Relaxed structures: Li2RaSnSe4

Films of Li2RaSnSe4 with (100) faces were cut to different thicknesses. Each has the bulk's composition, and bare surfaces. Indices refer to the conventional cell of the ordered crystal (I-42m). The in-plane lattice was held at the bulk's, and all atoms relaxed.

Li2RaSnSe4 (I-42m), relaxed in HSE06 (VASP):
{"group": "I-42m", "cell": {"a": 7.155, "c": 8.795}, "sites": [["Li", "4d", 0, 0.5, 0.25], ["Ra", "2a", 0, 0, 0], ["Se", "8i", 0.2012, 0.2012, 0.33], ["Sn", "2b", 0, 0, 0.5]]}

The (100) surface of Li2RaSnSe4 (I-42m), 3.6 Å film, relaxed in HSE06 (VASP):
8
Lattice="7.159 0 0 0 8.7866 0 0 0 15.9037" pbc="T T F"
Se 5.09 1.632 6.69
Se 2.069 7.155 6.69
Sn 3.58 0 7.952
Li 0 1.469 7.952
Ra 3.58 4.393 7.952
Li 0 7.317 7.952
Se 2.069 1.632 9.214
Se 5.09 7.155 9.214

The (100) surface of Li2RaSnSe4 (I-42m), 3.6 Å film, relaxed in PBEsol (VASP):
8
Lattice="7.1303 0 0 0 8.5844 0 0 0 15.9037" pbc="T T F"
Se 5.077 1.609 6.654
Se 2.054 6.976 6.654
Sn 3.565 0 7.952
Li 0 1.453 7.952
Ra 3.565 4.292 7.952
Li 0 7.132 7.952
Se 2.054 1.609 9.25
Se 5.077 6.976 9.25

The (100) surface of Li2RaSnSe4 (I-42m), 3.6 Å film, relaxed in r2SCAN (VASP):
8
Lattice="7.1838 0 0 0 8.7873 0 0 0 15.9037" pbc="T T F"
Se 5.111 1.627 6.679
Se 2.073 7.161 6.679
Sn 3.592 0 7.952
Li 0 1.457 7.952
Ra 3.592 4.394 7.952
Li 0 7.33 7.952
Se 2.073 1.627 9.224
Se 5.111 7.161 9.224

The (100) surface of Li2RaSnSe4 (I-42m), 7.1 Å film, relaxed in HSE06 (VASP):
16
Lattice="7.159 0 0 0 8.7866 0 0 0 19.4689" pbc="T T F"
Se 4.961 1.666 6.442
Se 2.198 7.121 6.442
Sn 3.58 0 7.695
Ra 3.58 4.393 7.835
Li 6.627 1.734 8.3
Li 0.532 7.052 8.3
Se 1.934 1.395 9.144
Se 5.225 7.392 9.144
Se 5.514 2.998 10.325
Se 1.645 5.788 10.325
Li 3.047 2.659 11.169
Li 4.112 6.128 11.169
Ra 0 0 11.634
Sn 0 4.393 11.774
Se 1.381 2.727 13.027
Se 5.778 6.059 13.027

The (100) surface of Li2RaSnSe4 (I-42m), 7.1 Å film, relaxed in PBEsol (VASP):
16
Lattice="7.1303 0 0 0 8.5844 0 0 0 19.4689" pbc="T T F"
Se 4.954 1.647 6.411
Se 2.176 6.937 6.411
Sn 3.565 0 7.687
Ra 3.565 4.292 7.847
Li 6.581 1.653 8.305
Li 0.55 6.932 8.305
Se 1.907 1.387 9.148
Se 5.223 7.198 9.148
Se 5.472 2.906 10.321
Se 1.658 5.679 10.321
Li 3.015 2.64 11.164
Li 4.115 5.945 11.164
Ra 0 0 11.622
Sn 0 4.292 11.782
Se 1.389 2.645 13.058
Se 5.741 5.94 13.058

The (100) surface of Li2RaSnSe4 (I-42m), 7.1 Å film, relaxed in r2SCAN (VASP):
16
Lattice="7.1838 0 0 0 8.7873 0 0 0 19.4689" pbc="T T F"
Se 4.979 1.656 6.422
Se 2.205 7.131 6.422
Sn 3.592 0 7.69
Ra 3.592 4.394 7.813
Li 6.64 1.721 8.299
Li 0.544 7.066 8.299
Se 1.934 1.396 9.146
Se 5.25 7.391 9.146
Se 5.526 2.998 10.323
Se 1.658 5.79 10.323
Li 3.048 2.673 11.17
Li 4.136 6.115 11.17
Ra 0 0 11.656
Sn 0 4.394 11.779
Se 1.387 2.737 13.047
Se 5.797 6.05 13.047

The (100) surface of Li2RaSnSe4 (I-42m), 10.7 Å film, relaxed in HSE06 (VASP):
24
Lattice="7.159 0 0 0 8.7866 0 0 0 23.034" pbc="T T F"
Se 4.99 1.638 6.435
Se 2.169 7.149 6.435
Sn 3.58 0 7.699
Ra 3.58 4.393 7.883
Li 6.812 1.734 8.16
Li 0.347 7.053 8.16
Se 2.044 1.442 9.2
Se 5.115 7.345 9.2
Se 5.65 2.913 10.128
Se 1.509 5.874 10.128
Ra 0 0 11.517
Li 3.58 2.189 11.517
Sn 0 4.393 11.517
Li 3.58 6.597 11.517
Se 1.509 2.913 12.906
Se 5.65 5.874 12.906
Se 5.115 1.442 13.834
Se 2.044 7.345 13.834
Li 0.347 1.734 14.874
Li 6.812 7.053 14.874
Ra 3.58 4.393 15.151
Sn 3.58 0 15.335
Se 2.169 1.638 16.599
Se 4.99 7.149 16.599

The (100) surface of Li2RaSnSe4 (I-42m), 10.7 Å film, relaxed in PBEsol (VASP):
24
Lattice="7.1303 0 0 0 8.5844 0 0 0 23.034" pbc="T T F"
Se 4.981 1.613 6.425
Se 2.149 6.972 6.425
Sn 3.565 0 7.725
Ra 3.565 4.292 7.904
Li 6.794 1.693 8.146
Li 0.336 6.891 8.146
Se 2.031 1.446 9.236
Se 5.099 7.138 9.236
Se 5.614 2.817 10.108
Se 1.516 5.768 10.108
Ra 0 0 11.517
Li 3.565 2.118 11.517
Sn 0 4.292 11.517
Li 3.565 6.466 11.517
Se 1.516 2.817 12.926
Se 5.614 5.768 12.926
Se 5.099 1.446 13.798
Se 2.031 7.138 13.798
Li 0.336 1.693 14.888
Li 6.794 6.891 14.888
Ra 3.565 4.292 15.13
Sn 3.565 0 15.309
Se 2.149 1.613 16.609
Se 4.981 6.972 16.609

The (100) surface of Li2RaSnSe4 (I-42m), 10.7 Å film, relaxed in r2SCAN (VASP):
24
Lattice="7.1838 0 0 0 8.7873 0 0 0 23.034" pbc="T T F"
Se 5.012 1.627 6.407
Se 2.172 7.16 6.407
Sn 3.592 0 7.684
Ra 3.592 4.394 7.855
Li 6.829 1.743 8.145
Li 0.354 7.044 8.145
Se 2.053 1.446 9.195
Se 5.131 7.342 9.195
Se 5.665 2.919 10.117
Se 1.519 5.869 10.117
Ra 0 0 11.517
Li 3.592 2.191 11.517
Sn 0 4.394 11.517
Li 3.592 6.596 11.517
Se 1.519 2.919 12.917
Se 5.665 5.869 12.917
Se 5.131 1.446 13.839
Se 2.053 7.342 13.839
Li 0.354 1.743 14.889
Li 6.829 7.044 14.889
Ra 3.592 4.394 15.179
Sn 3.592 0 15.35
Se 2.172 1.627 16.627
Se 5.012 7.16 16.627
